Relaxed point defects in C3S2 (Cmce)

Each is one defect in a periodic cell, named by the atoms that it adds and removes. Nearby atoms may have rearranged, and its site needn't be the most stable one. Unless it was free, the lattice is the bulk crystal's, which may come from another functional.

P in place of one S atom (C36PS23, charge -1), loosely relaxed in r2SCAN+rVV10:
60
Lattice="9.1971 -2.5712 0 0 10.285 0 3.0657 -2.5712 12.9996" pbc="T T T"
C 6.121 -0.072 0.032
C 0.036 0.045 0.043
C 3.056 7.688 0.016
C 6.084 5.175 0.058
C 6.087 0.832 0.93
C 2.992 3.436 0.891
C 9.132 3.401 0.911
C 3.052 8.578 0.929
C 9.199 -1.63 0.951
C 6.081 6.047 0.987
S 3.042 -0.637 2.05
S 6.049 1.914 2.041
S 9.158 -0.553 2.063
S 9.139 4.432 2.071
S 2.894 4.453 2.065
S 6.08 7.109 2.115
S 9.258 -3.12 4.371
S 6.151 4.515 4.41
S 3.137 7.037 4.403
S 6.25 -0.595 4.502
S 9.354 1.86 4.46
S 3.09 1.952 4.458
C 6.175 3.434 5.52
C 3.044 5.961 5.524
C 9.235 6.098 5.496
C 6.209 -1.673 5.612
C 3.065 0.888 5.583
C 9.283 0.813 5.655
C 6.17 2.549 6.436
C 9.211 5.213 6.411
C 6.172 -2.566 6.52
C 3.052 -0.002 6.496
C 3.001 5.098 6.46
C 9.232 -0.019 6.597
C 9.176 4.314 7.312
C 3.039 -0.896 7.403
C 6.16 1.673 7.363
C 2.963 4.246 7.408
C 6.151 6.831 7.432
C 9.221 -0.858 7.598
S 9.132 3.235 8.423
S 6.14 0.621 8.499
S 6.114 5.753 8.546
S 3.044 8.3 8.505
S 2.957 3.228 8.58
P 9.226 -1.887 8.805
S 6.364 -1.885 10.86
S 2.988 0.634 10.885
S 9.248 0.807 10.875
S 6.106 3.175 10.965
S 9.249 5.645 11.037
S 3.139 5.802 11.006
C 6.229 -0.842 12.005
C 2.99 1.68 12.029
C 9.216 -3.552 12.138
C 9.191 1.79 12.078
C 6.114 4.233 12.098
C 3.124 6.872 12.129
C 6.136 0.021 12.938
C 12.188 -0.024 12.964

P in place of one S atom (C36PS23, charge +1), loosely relaxed in r2SCAN+rVV10:
60
Lattice="9.1971 -2.5712 0 0 10.285 0 3.0657 -2.5712 12.9996" pbc="T T T"
C 6.152 -0.013 0.035
C 9.2 -2.577 0.116
C 3.009 2.639 0.065
C 6.136 0.957 0.862
C 6.111 5.92 0.876
C 3.052 8.603 0.906
C 9.177 -1.671 1.011
C 9.209 3.331 0.963
C 3.011 3.503 1.003
S 6.117 2.118 1.891
S 2.984 -0.626 2.043
S 6.137 6.962 2.023
S 9.146 -0.579 2.113
S 9.191 4.314 2.162
S 3.019 4.538 2.156
S 5.696 -0.393 3.884
S 9.374 6.993 4.342
S 3.272 7.08 4.436
S 3.049 1.948 4.548
S 6.261 4.464 4.51
S 9.332 1.698 4.83
C 5.845 -1.353 5.062
C 9.401 5.891 5.432
C 3.247 6.038 5.585
C 3.019 0.884 5.677
C 6.189 3.415 5.651
C 9.151 0.595 5.888
C 6.067 -2.144 6.068
C 9.404 4.985 6.331
C 3.214 5.174 6.521
C 3.013 -0.01 6.585
C 6.126 2.545 6.582
C 9 -0.341 6.764
C 6.42 7.411 7.014
C 9.338 4.162 7.304
C 3.128 4.29 7.439
C 3.037 -0.918 7.482
C 6.065 1.682 7.52
C 8.81 -1.25 7.627
S 7.051 6.611 8.246
S 9.239 3.186 8.505
S 2.991 3.223 8.552
S 3.098 8.264 8.569
S 5.984 0.651 8.675
P 8.69 -2.28 8.905
S 6.136 3.424 10.747
S 9.163 0.59 10.845
S 3.037 0.613 10.893
S 6.022 -1.941 11.081
S 9.31 5.627 11.118
S 3.047 5.749 11.08
C 9.156 1.635 11.989
C 3.058 1.659 12.038
C 6.139 4.377 11.967
C 9.252 -3.525 12.177
C 6.051 -0.837 12.17
C 3.059 6.815 12.205
C 9.15 2.49 12.934
C 3.078 2.514 12.983
C 6.142 5.178 12.962

P in place of one S atom (C36PS23, atomic moments summing to 0.5 μB), loosely relaxed in r2SCAN+rVV10:
60
Lattice="9.1971 -2.5712 0 0 10.285 0 3.0657 -2.5712 12.9996" pbc="T T T"
C 3.087 2.626 0.021
C 0.034 5.121 0.031
C 9.173 7.704 0.015
C 6.143 5.161 0.084
C 9.154 -1.676 0.911
C 6.091 0.823 0.86
C 3.019 8.562 0.894
C 9.204 3.424 0.957
C 3.072 3.497 0.952
C 6.111 6.048 0.998
S 2.983 -0.636 2
S 9.139 -0.586 2.015
S 6.086 1.896 1.981
S 3.052 4.543 2.095
S 9.158 4.472 2.097
S 6.071 7.127 2.11
S 9.226 -3.125 4.381
S 3.109 1.931 4.408
S 6.182 4.487 4.381
S 3.162 7.161 4.444
S 6.189 -0.604 4.506
S 9.312 1.858 4.498
C 6.166 3.417 5.506
C 9.202 6.092 5.503
C 6.157 -1.684 5.617
C 3.054 0.885 5.551
C 3.139 6.084 5.561
C 9.249 0.814 5.654
C 6.134 2.537 6.426
C 9.178 5.201 6.415
C 3.004 0.019 6.484
C 3.115 5.196 6.475
C 6.133 7.707 6.525
C 9.198 -0.042 6.584
C 9.153 4.299 7.315
C 2.978 -0.862 7.404
C 6.083 1.672 7.361
C 3.081 4.31 7.391
C 6.111 6.826 7.445
C 9.15 -0.899 7.549
S 9.125 3.211 8.419
S 2.957 -1.929 8.53
S 6.023 0.626 8.502
S 3.048 3.242 8.514
S 6.099 5.767 8.577
P 9.096 -1.973 8.723
S 3.086 0.646 10.944
S 9.332 0.729 10.947
S 6.202 3.139 10.95
S 6.178 -1.888 10.969
S 9.23 5.59 11.017
S 3.176 5.781 10.951
C 9.192 -3.579 12.091
C 6.159 -0.826 12.1
C 3.097 1.688 12.094
C 9.281 1.753 12.125
C 6.158 4.202 12.078
C 3.107 6.832 12.088
C 9.166 -2.643 12.953
C 6.115 5.09 12.992

P in place of one S atom (C36PS23, charge +3), loosely relaxed in r2SCAN+rVV10:
60
Lattice="9.1971 -2.5712 0 0 10.285 0 3.0657 -2.5712 12.9996" pbc="T T T"
C 9.119 2.404 0.033
C 3.22 2.495 0.047
C 0.041 10.165 0.019
C 2.899 7.64 0.051
C 6.077 -0.082 0.155
C 6.087 5.894 0.569
C 8.99 3.346 0.871
C 9.269 -1.861 0.985
C 3.301 3.377 0.963
C 2.926 8.39 1.083
C 6.127 0.653 1.191
S 6.036 7.039 1.612
S 8.85 4.483 1.932
S 3.415 4.469 2.062
S 9.302 -0.848 2.161
S 2.971 -0.987 2.338
S 6.177 1.551 2.46
S 0.941 5.18 3.819
S 6.404 -1.169 4.234
S 6.181 4.577 4.309
S 3.048 1.852 4.434
S 9.36 6.594 4.545
S 3.61 6.852 4.894
C 9.548 1.807 4.952
C 6.042 3.596 5.47
C 3.061 0.787 5.56
C 6.588 -1.577 5.672
C 9.26 5.63 5.756
C 8.972 1.08 5.893
C 3.396 5.8 6.016
C 5.967 2.732 6.445
C 3.076 -0.095 6.482
C 8.423 0.371 6.747
C 9.173 4.818 6.737
C 3.233 4.899 6.898
C 6.835 -1.839 6.982
C 3.049 -0.961 7.419
C 5.906 1.877 7.355
C 6.489 7.273 7.575
C 3.033 3.948 7.735
C 9.118 4.025 7.737
P 7.681 -0.526 8.004
S 6.132 6.004 8.319
S 5.887 0.793 8.55
S 3.033 8.282 8.567
S 2.829 2.799 8.741
S 9.045 3.078 8.958
S 6.052 3.373 10.794
S 9.111 6.026 10.832
S 6.029 -1.908 10.91
S 9.277 0.175 10.944
S 3.055 5.718 10.906
S 3.137 0.319 11.133
C 9.221 1.384 11.916
C 5.997 4.306 12.031
C 9.119 -3.381 12.101
C 6.184 -0.909 12.087
C 3.079 6.747 12.062
C 3.068 1.452 12.176
C 9.184 2.373 12.718

P in place of one S atom (C36PS23, charge +2, atomic moments summing to 0.6 μB), loosely relaxed in r2SCAN+rVV10:
60
Lattice="9.1971 -2.5712 0 0 10.285 0 3.0657 -2.5712 12.9996" pbc="T T T"
C 0.069 5.1 0.211
C 6.567 5.407 0.155
C 3.201 3.345 0.537
C 9.245 -1.595 0.706
C 6.008 0.625 0.866
C 3.045 8.564 0.854
C 6.356 6.153 1.199
C 9.36 3.208 1.3
S 3.279 4.415 1.656
S 9.192 -0.537 1.833
S 2.944 -0.624 1.944
S 5.985 1.767 1.918
S 6.12 7.041 2.411
S 9.416 4.011 2.607
S 9.188 7.161 4.104
S 2.947 2.035 4.242
S 3.204 7.074 4.156
S 6.244 4.223 4.341
S 5.867 -0.584 4.392
S 8.78 0.429 5.04
C 3.125 6.036 5.304
C 9.194 6.132 5.265
C 2.866 1.01 5.404
C 5.979 -1.686 5.489
C 6.093 3.216 5.51
C 9.193 5.254 6.188
C 2.805 0.157 6.348
C 3.061 5.185 6.251
C 6.075 7.693 6.374
C 8.9 0.032 6.502
C 5.963 2.385 6.466
C 9.117 4.344 7.077
C 3.087 4.35 7.213
C 6.112 6.756 7.247
C 2.773 -0.697 7.297
C 5.829 1.568 7.437
C 8.998 -0.252 7.764
S 9 3.253 8.17
S 6.151 5.63 8.302
S 3.169 3.33 8.378
S 2.756 -1.727 8.452
S 5.665 0.581 8.615
C 9.11 -0.373 9.011
S 6.286 -2.129 10.64
S 3.509 6.008 10.634
P 9.221 -0.466 10.664
S 10.259 1.53 10.711
S 9.215 5.708 10.74
S 2.578 0.952 10.934
S 6.309 3.16 10.892
C 6.22 -1.032 11.736
C 3.322 6.998 11.811
C 9.144 -3.668 11.99
C 6.251 4.213 12.031
C 9.831 2.159 12.124
C 2.934 1.806 12.192
C 6.208 -0.115 12.622
C 3.181 -2.462 12.771
C 9.1 -2.87 12.985
C 6.196 5.086 12.959

B in place of one C atom (BC35S24, charge -1), loosely relaxed in r2SCAN+rVV10:
60
Lattice="9.1971 -2.5712 0 0 10.285 0 3.0657 -2.5712 12.9996" pbc="T T T"
C 6.16 -0.027 0.012
C 3.026 2.552 0.03
C 0 5.14 -0.001
B 9.195 7.709 0.005
C 6.136 0.854 0.931
C 3.029 3.441 0.942
C 9.187 3.474 0.896
C 6.151 6.04 0.895
C 3.041 8.613 0.92
C 9.152 -1.66 1.036
S 6.077 1.932 2.047
S 3.053 4.525 2.049
S 9.173 4.563 1.997
S 6.093 7.085 2.038
S 3.066 -0.631 2.066
S 9.097 -0.619 2.217
S 6.271 -0.659 4.418
S 9.257 7.067 4.405
S 3.074 1.915 4.452
S 9.265 1.971 4.466
S 6.179 4.517 4.453
S 3.136 7.092 4.467
C 6.188 -1.702 5.569
C 3.077 0.857 5.582
C 9.229 0.892 5.576
C 6.152 3.453 5.579
C 3.099 6.025 5.594
C 9.222 6.025 5.555
C 3.068 -0.022 6.506
C 9.196 0.001 6.489
C 6.131 2.571 6.499
C 3.065 5.14 6.509
C 9.195 5.162 6.494
C 6.132 7.713 6.499
C 3.043 -0.886 7.444
C 9.163 -0.884 7.404
C 6.11 1.688 7.418
C 3.033 4.249 7.421
C 9.184 4.284 7.417
C 6.075 6.843 7.43
S 9.126 -1.95 8.532
S 6.084 0.625 8.545
S 2.997 3.169 8.531
S 9.186 3.226 8.549
S 3.009 -1.929 8.592
S 5.991 5.8 8.581
S 3.168 5.759 10.789
S 9.199 5.773 10.934
S 6.169 -1.944 10.962
S 3.089 0.576 11
S 9.209 0.616 10.951
S 6.186 3.209 10.955
C 3.109 6.795 11.971
C 9.224 -3.471 12.081
C 6.111 -0.899 12.106
C 3.075 1.665 12.101
C 9.232 1.7 12.059
C 6.128 4.288 12.07
C 9.235 2.589 12.971
C 6.104 5.168 12.99

B in place of one C atom (BC35S24, charge +1), loosely relaxed in r2SCAN+rVV10:
60
Lattice="9.1971 -2.5712 0 0 10.285 0 3.0657 -2.5712 12.9996" pbc="T T T"
C 0.042 5.177 0.075
C 3.029 7.695 0.054
B 8.7 -1.703 0.391
C 6.117 0.416 0.374
C 3.22 3.186 0.749
C 6.057 5.885 0.864
C 9.177 3.502 0.983
C 3.032 8.563 0.99
C 6.037 1.346 1.282
S 9.332 -0.978 1.688
S 3.237 4.194 1.925
S 6.015 6.892 2.043
S 3.027 -0.668 2.125
S 9.094 4.591 2.082
S 6.017 2.379 2.403
S 6.071 -0.63 4.278
S 9.104 1.816 4.26
S 3.029 6.9 4.282
S 9.333 -3.19 4.474
S 3.111 1.946 4.607
S 6.28 4.621 4.736
C 6.084 -1.666 5.43
C 9.095 0.804 5.436
C 2.97 5.915 5.477
C 9.351 6.074 5.637
C 3.153 0.858 5.71
C 6.239 3.495 5.805
C 6.097 -2.524 6.372
C 9.113 -0.038 6.392
C 2.927 5.1 6.458
C 3.186 -0.044 6.609
C 9.35 5.235 6.601
C 6.207 2.57 6.679
C 9.169 -0.919 7.312
C 6.084 6.874 7.287
C 2.915 4.276 7.43
C 3.208 -0.926 7.528
C 6.207 1.657 7.569
C 9.298 4.441 7.596
S 9.235 -1.988 8.432
S 6.055 5.789 8.395
S 2.912 3.263 8.605
S 3.23 -1.988 8.658
S 6.21 0.556 8.66
S 9.221 3.481 8.816
S 9.288 0.604 10.788
S 6.557 -2.291 10.878
S 6.15 3.279 10.911
S 3.246 0.704 10.989
S 3.162 5.622 11.038
S 9.59 6 11.523
C 11.673 4.269 11.663
C 6.41 -1.177 11.942
C 9.207 1.626 11.95
C 3.168 1.742 12.139
C 6.121 4.282 12.095
C 11.131 5.355 12.209
C 9.265 -3.069 12.531
C 6.328 -0.26 12.824
C 9.164 2.481 12.898

B in place of one C atom (BC35S24, atomic moments summing to 0.6 μB), loosely relaxed in r2SCAN+rVV10:
60
Lattice="9.1971 -2.5712 0 0 10.285 0 3.0657 -2.5712 12.9996" pbc="T T T"
C 6.111 0.028 0.04
C 9.19 2.596 0.005
B 9.219 -1.695 0.923
C 3.071 3.467 0.908
C 9.178 3.498 0.908
C 6.134 6.024 0.891
C 3.028 8.577 0.876
C 6.091 0.912 0.958
S 2.974 -0.643 2.001
S 3.057 4.534 2.031
S 9.161 4.579 2.013
S 6.139 7.099 2.006
S 9.225 -0.585 2.114
S 6.068 1.978 2.08
S 3.048 1.931 4.44
S 6.151 -0.61 4.47
S 9.252 2.054 4.529
S 6.177 4.534 4.472
S 3.134 7.089 4.486
S 9.154 7.076 4.488
C 6.138 -1.677 5.592
C 3.035 0.867 5.563
C 9.212 0.962 5.622
C 6.151 3.462 5.59
C 3.12 6.015 5.603
C 9.204 6.024 5.621
C 6.134 -2.569 6.504
C 3.031 -0.016 6.484
C 9.181 0.045 6.51
C 6.134 2.574 6.504
C 3.101 5.122 6.512
C 9.245 5.15 6.549
C 3.069 -0.875 7.425
C 9.164 -0.858 7.408
C 6.115 1.685 7.418
C 3.071 4.212 7.405
C 6.139 6.822 7.412
C 9.25 4.264 7.466
S 9.149 -1.943 8.513
S 6.089 0.613 8.534
S 3.032 3.116 8.498
S 6.141 5.747 8.527
S 3.126 -1.91 8.577
S 9.237 3.195 8.587
S 2.979 5.675 10.827
S 6.165 3.167 10.921
S 6.166 -1.947 10.955
S 3.089 0.598 11.013
S 9.185 0.583 10.967
S 9.226 5.805 10.984
C 6.143 4.237 12.041
C 3.011 6.743 11.971
C 9.195 -3.422 12.117
C 6.15 -0.878 12.078
C 3.071 1.689 12.108
C 9.184 1.661 12.077
C 3.055 7.612 12.885
C 6.142 0.008 12.993
C 9.192 2.559 12.982
C 6.125 5.124 12.957

One interstitial H atom (C36HS24, charge +1), loosely relaxed in r2SCAN+rVV10:
61
Lattice="9.1971 -2.5712 0 0 10.285 0 3.0657 -2.5712 12.9996" pbc="T T T"
C 6.139 0.054 0.045
C 6.109 5.187 0.032
C 3.031 7.731 0.002
C 9.151 2.516 0.063
C 9.157 6.992 0.366
C 9.192 -2.049 0.88
C 3.07 3.5 0.879
C 3.067 8.594 0.938
C 6.101 0.95 0.954
C 9.126 3.345 1.027
C 6.056 6.047 0.971
H 9.081 6.128 1.092
S 9.234 -0.692 1.565
S 3.024 4.573 1.996
S 3.094 -0.642 2.082
S 6.056 2.022 2.07
S 6.014 7.093 2.117
S 9.093 4.312 2.252
S 9.288 1.72 4.319
S 3.174 2.044 4.322
S 9.225 -3.138 4.364
S 6.176 -0.562 4.421
S 6.147 4.541 4.494
S 3.11 7.072 4.469
C 6.165 -1.63 5.545
C 9.271 0.753 5.535
C 3.119 1 5.464
C 9.209 6.077 5.489
C 6.136 3.466 5.611
C 3.075 6.038 5.62
C 3.067 0.136 6.401
C 9.192 5.195 6.406
C 6.155 -2.512 6.465
C 9.251 -0.045 6.525
C 6.113 2.579 6.526
C 3.05 5.188 6.573
C 2.987 -0.726 7.332
C 9.165 4.325 7.34
C 6.085 1.693 7.442
C 6.155 6.887 7.381
C 9.204 -0.887 7.484
C 3.042 4.371 7.549
S 2.889 -1.776 8.471
S 9.127 3.28 8.483
S 6.16 5.812 8.499
S 9.142 -1.912 8.642
S 6.059 0.621 8.562
S 3.026 3.379 8.746
S 3.185 6.111 10.644
S 6.218 -1.936 10.944
S 3.122 0.685 10.91
S 9.274 0.725 10.934
S 6.114 3.242 10.927
S 9.283 5.795 11.022
C 9.235 -3.411 12.137
C 6.192 -0.86 12.06
C 3.065 1.691 12.083
C 9.215 1.757 12.087
C 6.103 4.289 12.068
C 3.097 6.644 12.069
C 6.165 0.033 12.97

One interstitial H atom (C36HS24, charge -1), loosely relaxed in r2SCAN+rVV10:
61
Lattice="9.1971 -2.5712 0 0 10.285 0 3.0657 -2.5712 12.9996" pbc="T T T"
C 9.179 -2.543 0
C 6.17 -0.012 0.012
C 3.108 2.577 0.003
C 9.201 2.585 0.049
C 3.077 7.707 0.006
C 6.136 5.191 0.088
C 9.178 -1.68 0.94
C 3.053 3.442 0.939
C 3.061 8.599 0.916
C 6.182 0.838 0.961
C 9.216 3.454 0.982
C 6.109 6.074 1.005
S 3.042 -0.612 2.032
S 9.175 -0.636 2.085
S 6.206 1.865 2.124
S 2.974 4.485 2.086
S 9.238 4.507 2.118
S 6.074 7.142 2.129
S 9.278 1.926 4.339
S 3.159 1.932 4.426
S 6.16 4.514 4.434
S 3.099 7.086 4.403
S 9.24 -3.169 4.453
S 6.208 -0.661 4.56
C 9.255 0.835 5.507
C 6.164 3.44 5.548
C 3.016 6.002 5.518
C 6.036 -1.782 5.613
C 3.112 0.877 5.56
C 9.214 6.055 5.584
C 9.269 -0.01 6.431
C 2.957 5.12 6.431
C 3.086 -0.002 6.483
C 6.151 2.556 6.466
C 9.185 5.177 6.506
C 5.944 7.587 6.497
H 8.105 -1.638 6.968
C 8.985 -1.046 7.262
C 3.06 -0.869 7.415
C 6.135 1.678 7.388
C 2.922 4.264 7.38
C 9.156 4.286 7.417
C 5.94 6.722 7.433
S 6.119 0.62 8.521
S 2.847 3.213 8.515
S 9.122 3.212 8.53
S 3.042 -1.922 8.553
S 5.952 5.684 8.584
S 9.705 -1.603 8.67
S 9.226 5.906 10.825
S 6.33 -1.893 10.911
S 3.109 0.691 10.952
S 9.256 0.715 11
S 6.177 3.16 10.989
S 3.066 5.78 10.969
C 9.229 -3.405 12.036
C 6.242 -0.853 12.064
C 3.083 1.723 12.11
C 9.219 1.755 12.149
C 6.158 4.239 12.1
C 3.054 6.854 12.086

One interstitial H atom (C36HS24, atomic moments summing to 0.6 μB), loosely relaxed in r2SCAN+rVV10:
61
Lattice="9.1971 -2.5712 0 0 10.285 0 3.0657 -2.5712 12.9996" pbc="T T T"
C 6.177 -0.009 0.01
C 0.025 5.177 0.011
C 3.08 7.712 0.007
C 6.142 5.219 0.099
C 9.199 -1.671 0.914
C 3.113 3.448 0.911
C 9.21 3.482 0.937
C 3.055 8.609 0.913
C 6.172 0.843 0.956
C 6.124 6.106 1.014
S 3.025 -0.598 2.024
S 9.217 -0.607 2.041
S 3.094 4.516 2.033
S 6.165 1.876 2.116
S 9.195 4.543 2.066
S 6.094 7.175 2.136
S 3.178 1.914 4.416
S 9.394 2.004 4.425
S 6.175 4.516 4.439
S 3.126 7.139 4.418
S 9.234 7.105 4.455
S 6.209 -0.672 4.615
C 3.138 0.849 5.543
C 9.254 0.882 5.516
C 2.953 6.014 5.474
C 6.158 3.449 5.562
C 9.202 6.05 5.593
C 6.09 -1.783 5.687
C 2.827 5.089 6.348
C 9.235 0.01 6.424
C 3.11 -0.035 6.462
C 6.135 2.567 6.483
C 9.169 5.177 6.52
C 6.032 7.591 6.58
H 8.134 -1.616 7.033
C 9.032 -1.008 7.284
C 2.761 4.204 7.263
C 3.078 -0.902 7.395
C 6.113 1.687 7.404
C 9.131 4.293 7.439
C 5.968 6.695 7.486
S 2.705 3.142 8.399
S 3.035 -1.945 8.544
S 6.097 0.626 8.534
S 9.769 -1.601 8.645
S 9.087 3.225 8.56
S 5.901 5.621 8.602
S 6.266 -1.944 10.935
S 3.162 0.695 10.93
S 9.241 5.836 10.889
S 9.217 0.715 11.038
S 6.202 3.151 11.004
S 3.044 5.754 10.976
C 9.242 -3.43 12.058
C 6.22 -0.885 12.069
C 3.113 1.744 12.073
C 6.171 4.239 12.106
C 3.049 6.835 12.085
C 9.207 1.771 12.174
C 12.253 -5.126 12.994
C 6.185 -0.009 12.993
